Relaxed crystal structures

Ba2ZnP2 (Ibam), relaxed in r2SCAN:
{"group": "Ibam", "cell": {"a": 13.212, "b": 6.785, "c": 6.4}, "sites": [["Ba", "8j", 0.3604, 0.1938, 0], ["Zn", "4a", 0, 0, 0.25], ["P", "8j", 0.1048, 0.1972, 0]]}

Ba2ZnSb2 (Ibam), relaxed in r2SCAN:
{"group": "Ibam", "cell": {"a": 14.247, "b": 7.244, "c": 7.012}, "sites": [["Ba", "8j", 0.3635, 0.2045, 0], ["Zn", "4a", 0, 0, 0.25], ["Sb", "8j", 0.11, 0.2047, 0]]}

BaZn2P2 (I4/mmm), relaxed in r2SCAN:
{"group": "I4/mmm", "cell": {"a": 4.002, "c": 13.28}, "sites": [["Ba", "2a", 0, 0, 0], ["Zn", "4d", 0, 0.5, 0.25], ["P", "4e", 0, 0, 0.3585]]}

Ba2BeP2 (Ibam), relaxed in r2SCAN:
{"group": "Ibam", "cell": {"a": 13.099, "b": 6.691, "c": 6.132}, "sites": [["Ba", "8j", 0.3614, 0.1975, 0], ["Be", "4a", 0, 0, 0.25], ["P", "8j", 0.0971, 0.1808, 0]]}

Ba2BeAs2 (Ibam), relaxed in r2SCAN:
{"group": "Ibam", "cell": {"a": 13.361, "b": 6.821, "c": 6.335}, "sites": [["Ba", "8j", 0.3619, 0.1984, 0], ["Be", "4a", 0, 0, 0.25], ["As", "8j", 0.0998, 0.1848, 0]]}

BaSrBeP2 (C2/m), relaxed in r2SCAN:
{"group": "I2/m", "cell": {"a": 6.548, "b": 6.046, "c": 12.67, "beta": 89.9}, "sites": [["Ba", "4i", 0.1874, 0, 0.3588], ["Sr", "4i", 0.2931, 0, 0.862], ["Be", "4g", 0, 0.2528, 0], ["P", "4i", 0.1893, 0, 0.0941], ["P", "4i", 0.3192, 0, 0.6073]]}

BaB2C2 (I4/mcm), relaxed in r2SCAN:
{"group": "I4/mcm", "cell": {"a": 5.424, "c": 9.042}, "sites": [["Ba", "4a", 0, 0, 0.25], ["B", "8h", 0.1403, 0.6403, 0], ["C", "8h", 0.3425, 0.8425, 0]]}

BaSrB4C4 (I422), relaxed in r2SCAN:
{"group": "I422", "cell": {"a": 5.413, "c": 8.645}, "sites": [["Ba", "2a", 0, 0, 0], ["Sr", "2b", 0, 0, 0.5], ["B", "8j", 0.14, 0.64, 0.25], ["C", "8j", 0.3422, 0.8422, 0.25]]}
